Relaxed surfaces of PdAg2S (Cmcm)

Miller indices refer to the conventional cell with roughly a = 8.1 Å, b = 5.9 Å, c = 5.9 Å. A slab's termination, or an adsorbate's site, needn't be the most stable one. Unless it was free, the lattice is the bulk crystal's, which may come from another functional.

A (110) slab (12 Ag, 6 Pd and 6 S atoms), relaxed in r2SCAN+rVV10:
24
Lattice="4.9483 0 0 0 5.831 0 0 0 28.3084" pbc="T T F"
Ag 0.31 1.458 7.566
S 2.751 1.458 7.614
Ag 1.069 4.373 8.901
Pd 3.418 0.022 9.32
Pd 3.418 2.894 9.32
Ag 0.959 1.458 10.176
S 4.29 4.373 10.871
Ag 1.89 4.373 11.709
Ag 3.314 1.458 11.843
S 0.822 1.458 12.717
Ag 4.469 4.373 13.502
Pd 1.883 0 14.154
Pd 1.883 2.915 14.154
Ag 4.246 1.458 14.806
S 2.944 4.373 15.591
Ag 0.453 4.373 16.466
Ag 1.877 1.458 16.6
S 4.425 1.458 17.437
Ag 2.807 4.373 18.132
Pd 0.348 2.937 18.988
Pd 0.348 5.809 18.988
Ag 2.697 1.458 19.407
S 1.016 4.373 20.695
Ag 3.456 4.373 20.742

A (010) slab (16 Ag, 8 Pd and 8 S atoms), relaxed in r2SCAN+rVV10:
32
Lattice="5.831 0 0 0 8.0086 0 0 0 26.7087" pbc="T T F"
S 1.458 0 7.271
Ag 1.458 2.203 8.284
Ag 1.458 5.805 8.284
Pd 2.942 0 9.113
Pd 5.805 0 9.113
Ag 4.373 2.466 9.844
S 1.458 4.004 9.826
Ag 4.373 5.543 9.844
S 4.373 0 10.917
Ag 1.458 1.463 11.057
Ag 1.458 6.546 11.057
Pd 0.022 4.004 11.644
Pd 2.894 4.004 11.644
Ag 4.373 1.481 12.998
Ag 4.373 6.527 12.998
S 1.458 0 13.295
S 4.373 4.004 13.414
Ag 1.458 2.523 13.711
Ag 1.458 5.486 13.711
Pd 2.937 0 15.065
Pd 5.809 0 15.065
Ag 4.373 2.542 15.652
Ag 4.373 5.467 15.652
S 1.458 4.004 15.792
S 4.373 0 16.883
Ag 1.458 1.539 16.865
Ag 1.458 6.47 16.865
Pd 0.026 4.004 17.596
Pd 2.889 4.004 17.596
Ag 4.373 1.801 18.425
Ag 4.373 6.208 18.425
S 4.373 4.004 19.437

A (530) slab (36 Ag, 18 Pd and 18 S atoms), relaxed in r2SCAN+rVV10 with the first 24 atoms held:
72
Lattice="5.831 0 0 0 18.8569 0 0 0 26.8665" pbc="T T F"
S 4.373 3.719 12.107
Ag 1.458 18.675 12.139
Ag 1.458 7.435 12.228
Pd 0 9.894 12.199
Pd 2.915 9.894 12.199
Ag 4.373 12.352 12.169
Ag 4.373 1.112 12.259
S 1.458 16.068 12.291
S 4.373 8.511 13.341
Ag 1.458 4.61 13.373
Pd 0 14.685 13.433
Pd 2.915 14.685 13.433
Ag 4.373 17.144 13.404
S 1.458 2.003 13.525
Ag 4.373 5.904 13.493
Ag 1.458 12.227 13.463
Ag 4.373 3.079 14.638
Ag 1.458 9.402 14.608
S 4.373 13.303 14.576
Pd 0 0.62 14.668
Pd 2.915 0.62 14.668
Ag 4.373 10.696 14.728
Ag 1.458 17.018 14.697
S 1.458 6.795 14.76
S 1.458 15.718 7.225
Ag 1.458 18.091 7.497
S 1.458 1.575 8.274
Pd 2.916 14.462 8.514
Pd 5.83 14.462 8.514
Ag 4.373 16.847 8.519
Ag 1.458 12.163 8.639
Ag 1.458 3.971 8.737
S 4.373 12.938 9.474
S 1.458 6.332 9.563
Pd 0.013 0.396 9.69
Pd 2.902 0.396 9.69
Ag 4.373 2.777 9.708
Ag 1.458 16.64 9.816
Ag 1.458 8.83 9.868
Ag 4.373 10.375 9.893
Ag 4.373 7.599 10.818
Pd 0 5.138 10.946
Pd 2.915 5.138 10.946
S 1.458 11.136 10.933
Ag 1.458 13.846 10.944
S 4.373 17.891 10.876
Ag 4.373 15.117 11.014
Ag 1.458 2.552 11.058
Ag 4.373 7.962 15.809
Pd 0 5.376 15.92
Pd 2.915 5.376 15.92
Ag 1.458 14.254 15.853
Ag 4.373 15.525 15.922
S 4.373 18.235 15.933
Ag 1.458 2.915 16.048
S 1.458 11.479 15.991
Ag 1.458 0.139 16.974
Ag 4.373 1.684 16.998
Ag 4.373 12.731 17.051
Ag 1.458 7.737 17.159
Pd 2.928 10.118 17.176
Pd 5.818 10.118 17.176
S 4.373 4.182 17.304
S 1.458 16.433 17.393
Ag 4.373 6.543 18.13
Ag 4.373 17.208 18.228
Ag 1.458 12.524 18.347
Pd 0.001 14.909 18.353
Pd 2.915 14.909 18.353
S 4.373 8.939 18.593
Ag 4.373 11.28 19.369
S 4.373 13.653 19.642

A (310) slab (20 Ag, 10 Pd and 10 S atoms), relaxed in r2SCAN+rVV10:
40
Lattice="5.831 0 0 0 9.5965 0 0 0 25.6011" pbc="T T F"
S 1.458 6.035 6.979
Ag 1.458 2.291 7.618
Ag 1.458 8.21 7.927
Pd 0 4.556 7.983
Pd 2.915 4.556 7.983
Ag 4.373 0.195 8.294
Ag 4.373 6.921 8.448
S 4.373 2.814 8.467
S 1.458 0.557 9.416
Ag 1.458 6.192 9.88
Ag 1.458 3.339 10.22
Pd 2.933 8.642 10.37
Pd 5.813 8.642 10.37
Ag 4.373 4.492 10.558
Ag 4.373 1.623 10.789
S 4.373 7.006 11.201
Ag 1.458 0.99 12.084
S 1.458 5.044 12.277
Ag 1.458 7.592 12.532
Pd 0 3.342 12.801
Pd 2.915 3.342 12.801
Ag 4.373 8.688 13.069
S 4.373 1.64 13.324
Ag 4.373 5.693 13.517
S 1.458 9.274 14.4
Ag 1.458 5.061 14.812
Ag 1.458 2.191 15.043
Pd 0.018 7.637 15.231
Pd 2.898 7.637 15.231
Ag 4.373 3.344 15.381
Ag 4.373 0.492 15.721
S 4.373 6.127 16.185
S 1.458 3.87 17.134
Ag 1.458 9.359 17.153
Ag 1.458 6.489 17.307
Pd 0 2.128 17.618
Pd 2.916 2.128 17.618
Ag 4.373 8.07 17.674
Ag 4.373 4.392 17.984
S 4.373 0.649 18.622
